Relaxed structures: P63/mmc Ru(0001) on Pm-3m RuAl(111)

7 cells of Ru(0001) on 3 of RuAl(111), with [1-540] along [1-21]; the film is strained by +2.2% and +2.2% in the plane and −0.9% along its normal. The learned potential PET-MAD placed the film on the substrate, for up to three pairs of terminations. DFT then relaxed up to 6 Å on each side of the interface, with the rest of the substrate held and the rest of the film rigid, and the same atoms of each slab alone.

The interface (Al21Ru63), relaxed in r2SCAN+rVV10:
84
Lattice="0 7.2962 0 -6.3187 -3.6481 0 0 0 38.4" pbc="T T F"
Al -6.318 1.214 7.616
Al -2.105 1.214 7.616
Al -4.212 4.862 7.616
Ru -4.212 -0.001 8.322
Ru -2.106 3.647 8.322
Ru 0 7.295 8.322
Al -2.106 -1.216 9.231
Al -4.212 2.432 9.231
Al 0 2.432 9.231
Ru -4.213 -2.433 10.089
Ru -2.107 1.215 10.089
Ru -0.001 4.863 10.089
Al -4.213 0 10.926
Al 0 0 10.926
Al -2.107 3.648 10.926
Ru -2.106 -1.216 11.791
Ru -4.212 2.432 11.791
Ru 0 2.432 11.791
Al -4.212 -2.432 12.644
Al -2.106 1.216 12.644
Al 0 4.864 12.644
Ru -4.218 0 13.486
Ru -0.001 0.005 13.486
Ru -2.106 3.647 13.486
Al -2.108 -1.215 14.369
Al -4.215 2.433 14.387
Al -0.002 2.434 14.407
Ru -6.306 1.216 15.258
Ru -2.115 1.231 15.259
Ru -4.223 4.854 15.259
Al -4.202 -0.005 15.949
Al -0.013 -0.007 15.947
Al -2.11 3.664 15.949
Ru -2.107 -1.213 16.965
Ru -4.214 2.435 17.145
Ru -0.005 2.431 17.137
Al -2.173 1.019 17.898
Al -4.006 4.91 17.898
Al -0.14 5.02 17.894
Ru -6.141 -3.481 18.417
Ru -4.447 0.069 18.419
Ru -2.047 3.416 18.422
Ru -4.211 2.432 20.14
Ru -5.084 -2.114 20.351
Ru -3.224 -0.254 20.445
Ru -6.153 0.304 20.353
Ru -1.394 1.815 20.352
Ru -2.376 4.635 20.446
Ru -0.714 6.572 20.445
Ru -6.317 -1.214 22.449
Ru -4.498 0.902 22.361
Ru -2.742 2.951 22.359
Ru -5.395 3.447 22.36
Ru -3.633 -1.73 22.499
Ru -1.788 0.367 22.5
Ru -0.894 5.016 22.5
Ru -5.129 -2.28 24.535
Ru -3.318 -0.154 24.539
Ru -5.985 0.348 24.535
Ru -1.516 1.94 24.536
Ru -4.211 2.435 24.51
Ru -2.416 4.503 24.537
Ru -0.58 6.603 24.538
Ru -3.609 -1.736 26.647
Ru -6.317 -1.215 26.647
Ru -1.804 0.348 26.647
Ru -4.512 0.87 26.647
Ru -2.706 2.954 26.647
Ru -5.414 3.475 26.647
Ru -0.901 5.039 26.647
Ru -5.112 -2.257 28.778
Ru -3.307 -0.172 28.778
Ru -6.015 0.349 28.778
Ru -1.501 1.912 28.778
Ru -4.209 2.433 28.778
Ru -2.404 4.518 28.778
Ru -0.599 6.603 28.778
Ru -3.608 -1.737 30.806
Ru -6.316 -1.215 30.806
Ru -1.803 0.348 30.806
Ru -4.511 0.869 30.806
Ru -2.706 2.954 30.806
Ru -5.414 3.475 30.806
Ru -0.9 5.038 30.806

The strained slab of P63/mmc Ru(0001) alone (Ru42), relaxed in r2SCAN+rVV10:
42
Lattice="0 7.2962 0 -6.3187 -3.6481 0 0 0 24" pbc="T T F"
Ru -5.103 -2.251 6.815
Ru -3.298 -0.166 6.815
Ru -6.006 0.355 6.815
Ru -1.493 1.918 6.815
Ru -4.201 2.44 6.815
Ru -2.396 4.524 6.815
Ru -0.59 6.609 6.815
Ru -3.602 -1.73 8.822
Ru -6.309 -1.209 8.822
Ru -1.796 0.355 8.822
Ru -4.504 0.876 8.822
Ru -2.699 2.961 8.822
Ru -5.407 3.482 8.822
Ru -0.894 5.045 8.822
Ru -5.106 -2.253 10.928
Ru -3.3 -0.168 10.927
Ru -6.008 0.353 10.927
Ru -1.495 1.917 10.927
Ru -4.203 2.438 10.927
Ru -2.398 4.522 10.928
Ru -0.592 6.607 10.928
Ru -3.604 -1.734 13.045
Ru -6.312 -1.213 13.045
Ru -1.799 0.351 13.045
Ru -4.507 0.872 13.045
Ru -2.701 2.956 13.045
Ru -5.41 3.477 13.045
Ru -0.896 5.041 13.045
Ru -5.107 -2.255 15.176
Ru -3.302 -0.17 15.176
Ru -6.01 0.351 15.176
Ru -1.497 1.914 15.176
Ru -4.205 2.436 15.176
Ru -2.399 4.52 15.176
Ru -0.594 6.605 15.176
Ru -3.603 -1.734 17.204
Ru -6.312 -1.213 17.204
Ru -1.798 0.35 17.204
Ru -4.506 0.871 17.204
Ru -2.701 2.956 17.204
Ru -5.409 3.477 17.204
Ru -0.896 5.041 17.204

The interface (Al21Ru63), relaxed in r2SCAN+rVV10:
84
Lattice="0 7.2962 0 -6.3187 -3.6481 0 0 0 38.4" pbc="T T F"
Ru -4.213 2.429 7.617
Ru -0.001 2.429 7.617
Ru -2.107 6.077 7.617
Al -2.108 1.214 8.312
Al -4.214 4.862 8.312
Al -0.002 4.862 8.312
Ru -4.215 -0.003 9.082
Ru -2.108 3.645 9.082
Ru -0.002 7.294 9.082
Al -2.106 -1.216 10.042
Al -4.212 2.432 10.042
Al 0 2.432 10.042
Ru -6.317 1.216 10.883
Ru -2.105 1.216 10.883
Ru -4.211 4.864 10.883
Al -4.212 0 11.702
Al 0 0 11.702
Al -2.106 3.648 11.702
Ru -2.106 -1.216 12.573
Ru -4.212 2.432 12.573
Ru 0 2.432 12.573
Al -2.1 1.214 13.459
Al -4.219 4.858 13.459
Al 0.001 4.868 13.459
Ru -4.211 -0.003 14.283
Ru -2.105 3.646 14.276
Ru -0.002 7.292 14.32
Al -6.303 -1.221 15.189
Al -2.114 -1.205 15.19
Al -4.223 2.417 15.188
Ru -2.096 1.239 16.024
Ru -4.198 4.837 16.027
Ru -0.028 4.857 16.026
Al -4.214 -0.004 16.783
Al -2.108 3.644 16.814
Al -0.002 7.293 16.911
Ru -6.15 -1.211 17.938
Ru -2.199 -1.077 17.93
Ru -4.295 2.275 17.935
Al -1.965 1.421 18.414
Al -4.099 4.63 18.417
Al -0.262 4.879 18.414
Ru -0.008 7.288 19.903
Ru -4.555 -1.477 20.436
Ru -2.804 0.446 20.426
Ru -5.337 0.996 20.433
Ru -0.888 2.65 20.394
Ru -3.599 3.061 20.394
Ru -1.886 5.206 20.389
Ru -1.208 1.011 22.38
Ru -2.126 3.638 22.437
Ru -4.858 4.153 22.381
Ru -0.31 5.745 22.38
Ru -3.003 -1.07 22.469
Ru -5.763 -0.544 22.473
Ru -3.925 1.58 22.471
Ru -4.536 -1.59 24.522
Ru -0.02 -0.011 24.49
Ru -2.711 0.514 24.522
Ru -5.446 1.043 24.522
Ru -0.935 2.585 24.526
Ru -3.632 3.132 24.525
Ru -1.809 5.196 24.525
Ru -3.027 -1.054 26.637
Ru -5.735 -0.533 26.637
Ru -1.222 1.031 26.637
Ru -3.93 1.552 26.637
Ru -2.124 3.637 26.637
Ru -4.832 4.158 26.637
Ru -0.319 5.721 26.637
Ru -4.53 -1.574 28.767
Ru -2.725 0.51 28.767
Ru -5.433 1.031 28.767
Ru -0.919 2.595 28.767
Ru -3.627 3.116 28.767
Ru -1.822 5.201 28.767
Ru -0.017 7.285 28.767
Ru -3.026 -1.054 30.795
Ru -5.734 -0.533 30.795
Ru -1.221 1.031 30.795
Ru -3.929 1.552 30.795
Ru -2.124 3.636 30.795
Ru -4.832 4.158 30.795
Ru -0.318 5.721 30.795
